Relaxed structures: Pnma SrRuO3(010) on Fm-3m Al(100)

1 cell of SrRuO3(010) on 4 of Al(100), with [001] along [011]; the film is strained by +1.7% and +1.0% in the plane and −1.5% along its normal. The learned potential PET-MAD placed the film on the substrate, for up to three pairs of terminations. DFT then relaxed up to 6 Å on each side of the interface, with the rest of the substrate held and the rest of the film rigid, and the same atoms of each slab alone.

The interface (24 Al, 18 O, 6 Ru and 6 Sr atoms), relaxed in r2SCAN+rVV10:
54
Lattice="5.6254 0 0 0 5.6254 0 0 0 34.56" pbc="T T F"
Al 1.404 1.403 6.509
Al 4.217 1.403 6.509
Al 1.404 4.216 6.509
Al 4.217 4.216 6.509
Al 2.81 2.811 8.538
Al 5.623 2.811 8.538
Al 2.81 5.624 8.538
Al 5.623 5.624 8.538
Al 1.406 1.406 10.552
Al 4.219 1.406 10.552
Al 1.406 4.219 10.552
Al 4.219 4.219 10.552
Al 2.809 0 12.563
Al 5.621 0.008 12.59
Al 0.004 2.821 12.59
Al 2.816 2.813 12.563
Al 1.424 1.413 14.589
Al 4.2 4.225 14.589
Al 4.184 1.413 14.663
Al 1.439 4.227 14.663
Al 5.528 2.748 16.529
Al 0.092 5.561 16.529
Al 2.933 0.181 16.73
Al 2.686 2.994 16.73
Ru 1.416 1.474 18.263
O 5.285 2.533 18.27
Ru 4.201 4.287 18.263
O 0.332 5.344 18.27
O 3.034 0.285 18.604
O 2.583 3.099 18.605
O 1.086 1.42 20.377
Sr 4.206 1.603 20.369
O 4.528 4.232 20.378
Sr 1.409 4.415 20.369
O 2.947 0.2 22.08
O 2.665 3.012 22.081
Ru 1.403 1.466 22.286
Ru 4.209 4.279 22.286
O 5.483 2.734 22.54
O 0.129 5.546 22.54
Sr 4.231 1.342 24.24
O 1.71 1.489 24.24
Sr 1.381 4.155 24.24
O 3.902 4.301 24.24
O 5.455 2.71 25.95
O 0.157 5.522 25.95
Ru 1.4 1.468 26.172
Ru 4.212 4.281 26.172
O 2.969 0.226 26.394
O 2.643 3.039 26.394
O 1.089 1.447 28.105
Sr 4.194 1.594 28.105
O 4.523 4.26 28.105
Sr 1.418 4.406 28.105

The strained slab of Pnma SrRuO3(010) alone (18 O, 6 Ru and 6 Sr atoms), relaxed in r2SCAN+rVV10:
30
Lattice="5.6254 0 0 0 5.6254 0 0 0 23.04" pbc="T T F"
O 5.553 2.801 6.602
O 0.057 5.613 6.602
Ru 1.347 1.498 6.864
Ru 4.263 4.311 6.865
O 2.871 0.132 7.028
O 2.739 2.945 7.028
Sr 4.176 1.561 8.635
Sr 1.434 4.374 8.635
O 1.008 1.382 8.752
O 4.602 4.193 8.752
O 2.949 0.188 10.418
O 2.661 3.001 10.418
Ru 1.41 1.456 10.676
Ru 4.2 4.268 10.676
O 5.481 2.722 10.92
O 0.129 5.535 10.919
Sr 4.23 1.329 12.597
O 1.709 1.475 12.597
Sr 1.38 4.142 12.597
O 3.901 4.288 12.597
O 5.454 2.697 14.308
O 0.156 5.509 14.308
Ru 1.399 1.455 14.53
Ru 4.211 4.268 14.53
O 2.969 0.213 14.752
O 2.642 3.026 14.752
O 1.088 1.434 16.462
Sr 4.193 1.58 16.462
O 4.522 4.247 16.462
Sr 1.417 4.393 16.462
